Relaxed structures: Pm-3m SrHg(100) on Pa-3 PdSb2(100)

5 cells of SrHg(100) on 2 of PdSb2(100), with [02-1] along [011]; the film is strained by +4.0% and +4.0% in the plane and −3.2% along its normal. The learned potential PET-MAD placed the film on the substrate, for up to three pairs of terminations. DFT then relaxed up to 6 Å on each side of the interface, with the rest of the substrate held and the rest of the film rigid, and the same atoms of each slab alone.

The interface (15 Hg, 16 Pd, 32 Sb and 15 Sr atoms), relaxed in r2SCAN+rVV10:
78
Lattice="6.4948 6.4948 0 -6.4948 6.4948 0 0 0 35.84" pbc="T T F"
Sb -2.31 4.782 6.548
Sb 4.185 4.782 6.548
Sb -0.944 1.539 6.551
Sb -0.944 8.034 6.551
Pd -0.047 3.813 7.519
Pd -3.206 7.057 7.513
Pd 3.288 7.057 7.513
Pd -0.047 10.308 7.519
Sb 2.402 2.985 7.92
Sb -5.655 6.236 7.92
Sb 0.84 6.236 7.92
Sb 2.403 9.48 7.92
Sb -0.89 2.385 9.625
Sb -2.357 5.631 9.62
Sb 4.138 5.631 9.62
Sb -0.89 8.88 9.625
Pd 3.223 3.265 10.464
Pd -6.47 6.514 10.466
Pd 0.025 6.514 10.466
Pd 3.223 9.76 10.464
Sb 0.821 4.068 11.26
Sb -4.068 7.316 11.26
Sb 2.427 7.316 11.26
Sb 0.821 10.563 11.26
Sb -2.436 4.03 12.89
Sb -0.809 7.266 12.873
Sb 5.703 7.279 12.891
Sb -2.469 10.505 12.884
Pd -0.008 3.207 13.69
Pd -3.234 6.473 13.693
Pd 3.263 6.456 13.652
Pd -0.027 9.717 13.656
Sb 0.848 5.604 14.434
Sb 2.396 8.852 14.434
Sb -4.084 8.874 14.532
Sb 0.832 12.128 14.502
Sb 4.026 5.791 16.144
Sb -0.89 8.988 16.125
Sb -0.749 2.538 16.245
Sb -2.415 5.757 16.218
Pd -3.274 3.351 16.796
Pd 0.034 6.604 16.805
Pd 0.008 0.086 16.919
Pd 3.233 3.36 16.995
Sb 0.792 10.629 17.629
Sb -4.063 7.429 17.773
Sb 2.355 7.555 17.771
Sb 0.899 4.365 17.873
Sr 4.434 5.565 19.366
Sr -1.792 3.183 19.522
Sr -0.648 7.818 19.526
Sr -4.954 5.395 20.33
Sr 2.12 2.688 20.392
Hg 0.675 5.36 21.709
Hg -0.355 1.042 21.945
Hg 2.342 8.982 21.977
Hg -2.563 6.476 22.085
Hg -1.495 10.139 22.05
Sr 3.582 6.224 23.624
Sr -1.541 3.69 23.709
Sr -0.166 7.688 23.867
Sr 1.03 11.512 23.914
Sr -4.123 8.824 23.952
Hg -0.231 1.086 25.722
Hg 1.068 4.983 25.722
Hg -2.829 6.282 25.722
Hg 2.367 8.88 25.722
Hg -1.53 10.179 25.722
Sr 2.365 2.38 27.636
Sr -1.532 3.679 27.636
Sr 3.664 6.277 27.636
Sr -0.233 7.575 27.636
Sr 1.066 11.472 27.636
Hg -0.233 1.072 29.339
Hg 1.066 4.969 29.339
Hg -2.831 6.268 29.339
Hg 2.365 8.866 29.339
Hg -1.532 10.165 29.339

The strained slab of Pm-3m SrHg(100) alone (15 Hg and 15 Sr atoms), relaxed in r2SCAN+rVV10:
30
Lattice="6.4948 6.4948 0 -6.4948 6.4948 0 0 0 22.4" pbc="T T F"
Sr 2.34 2.403 6.572
Sr -1.554 3.703 6.566
Sr 3.637 6.298 6.57
Sr -0.258 7.601 6.57
Sr 1.041 11.499 6.572
Hg -0.26 1.108 8.367
Hg 1.04 5.002 8.373
Hg -2.855 6.305 8.363
Hg 2.342 8.906 8.364
Hg -1.556 10.2 8.365
Sr 2.342 2.405 10.33
Sr -1.554 3.708 10.326
Sr 3.641 6.303 10.325
Sr -0.255 7.603 10.326
Sr 1.045 11.496 10.328
Hg -0.258 1.109 12.217
Hg 1.041 5.005 12.217
Hg -2.855 6.304 12.217
Hg 2.34 8.902 12.217
Hg -1.556 10.201 12.217
Sr 2.338 2.402 14.131
Sr -1.559 3.701 14.131
Sr 3.637 6.299 14.131
Sr -0.26 7.598 14.131
Sr 1.039 11.494 14.131
Hg -0.259 1.094 15.834
Hg 1.04 4.991 15.834
Hg -2.857 6.29 15.834
Hg 2.338 8.888 15.834
Hg -1.558 10.187 15.834

The interface (15 Hg, 16 Pd, 32 Sb and 15 Sr atoms), relaxed in r2SCAN+rVV10:
78
Lattice="6.4948 6.4948 0 -6.4948 6.4948 0 0 0 35.84" pbc="T T F"
Sb -0.944 1.539 6.922
Sb -2.31 4.782 6.918
Sb 4.185 4.782 6.918
Sb -0.944 8.034 6.922
Pd -0.047 3.813 7.89
Pd -3.206 7.057 7.884
Pd 3.288 7.057 7.884
Pd -0.047 10.308 7.89
Sb 2.402 2.985 8.291
Sb -5.655 6.236 8.291
Sb 0.84 6.236 8.291
Sb 2.403 9.48 8.291
Sb -0.89 2.385 9.996
Sb -2.357 5.631 9.991
Sb 4.138 5.631 9.991
Sb -0.89 8.88 9.996
Pd 3.223 3.265 10.835
Pd -6.47 6.514 10.837
Pd 0.025 6.514 10.837
Pd 3.223 9.76 10.835
Sb 0.821 4.068 11.631
Sb -4.068 7.316 11.631
Sb 2.427 7.316 11.631
Sb 0.821 10.563 11.631
Sb -2.427 10.528 13.241
Sb -2.429 4.018 13.251
Sb -0.814 7.269 13.252
Sb 5.685 7.27 13.26
Pd 0.006 9.705 14.05
Pd -0.009 3.206 14.064
Pd -3.243 6.448 14.053
Pd 3.253 6.465 14.056
Sb -4.081 8.859 14.789
Sb 0.817 5.627 14.86
Sb 2.438 8.873 14.869
Sb 0.816 12.121 14.875
Sb -2.451 5.698 16.547
Sb 4.034 5.705 16.533
Sb -0.807 8.929 16.491
Sb -0.768 2.431 16.586
Pd -3.224 9.753 17.127
Pd -3.198 3.269 17.284
Pd -0.016 6.505 17.276
Pd 6.473 6.481 17.288
Sb 0.95 4.14 18.096
Sb -4.129 7.426 18.064
Sb 2.35 7.437 18.115
Sb 0.899 10.593 18.079
Hg -1.655 4.64 19.463
Hg 4.714 6.608 19.646
Hg -0.408 8.17 19.613
Hg 3.174 3.247 19.931
Hg -5.233 5.915 20.317
Sr 2.653 9.415 21.007
Sr 1.375 5.81 21.083
Sr 0.095 2.231 21.166
Sr -2.537 6.986 21.528
Sr -1.012 10.766 21.624
Hg 2.677 3.185 23.233
Hg 4.057 7.043 23.192
Hg -1.132 4.45 23.392
Hg -5.027 5.668 23.396
Hg 0.236 8.229 23.381
Sr 0.17 1.813 25.185
Sr 1.469 5.71 25.185
Sr -2.428 7.009 25.185
Sr 2.768 9.607 25.185
Sr -1.129 10.905 25.185
Hg 2.765 3.112 27.149
Hg -1.131 4.411 27.149
Hg -5.028 5.71 27.149
Hg 4.064 7.009 27.149
Hg 0.168 8.308 27.149
Sr 0.167 1.81 28.939
Sr 1.466 5.707 28.939
Sr -2.431 7.006 28.939
Sr 2.765 9.604 28.939
Sr -1.132 10.902 28.939

The strained slab of Pm-3m SrHg(100) alone (15 Hg and 15 Sr atoms), relaxed in r2SCAN+rVV10:
30
Lattice="6.4948 6.4948 0 -6.4948 6.4948 0 0 0 22.4" pbc="T T F"
Hg 2.773 3.063 6.585
Hg -1.121 4.356 6.586
Hg -5.016 5.655 6.584
Hg 4.07 6.96 6.587
Hg 0.186 8.258 6.584
Sr 0.178 1.761 8.229
Sr 1.476 5.66 8.231
Sr -2.418 6.962 8.226
Sr 2.777 9.56 8.233
Sr -1.121 10.857 8.228
Hg 2.776 3.065 10.205
Hg -1.12 4.364 10.207
Hg -5.017 5.663 10.206
Hg 4.076 6.962 10.207
Hg 0.178 8.262 10.205
Sr 0.179 1.767 12.082
Sr 1.478 5.664 12.082
Sr -2.419 6.963 12.082
Sr 2.777 9.561 12.082
Sr -1.12 10.86 12.082
Hg 2.775 3.066 14.046
Hg -1.122 4.365 14.046
Hg -5.019 5.664 14.046
Hg 4.074 6.963 14.046
Hg 0.177 8.262 14.046
Sr 0.176 1.764 15.836
Sr 1.475 5.661 15.836
Sr -2.422 6.96 15.836
Sr 2.774 9.558 15.836
Sr -1.123 10.857 15.836
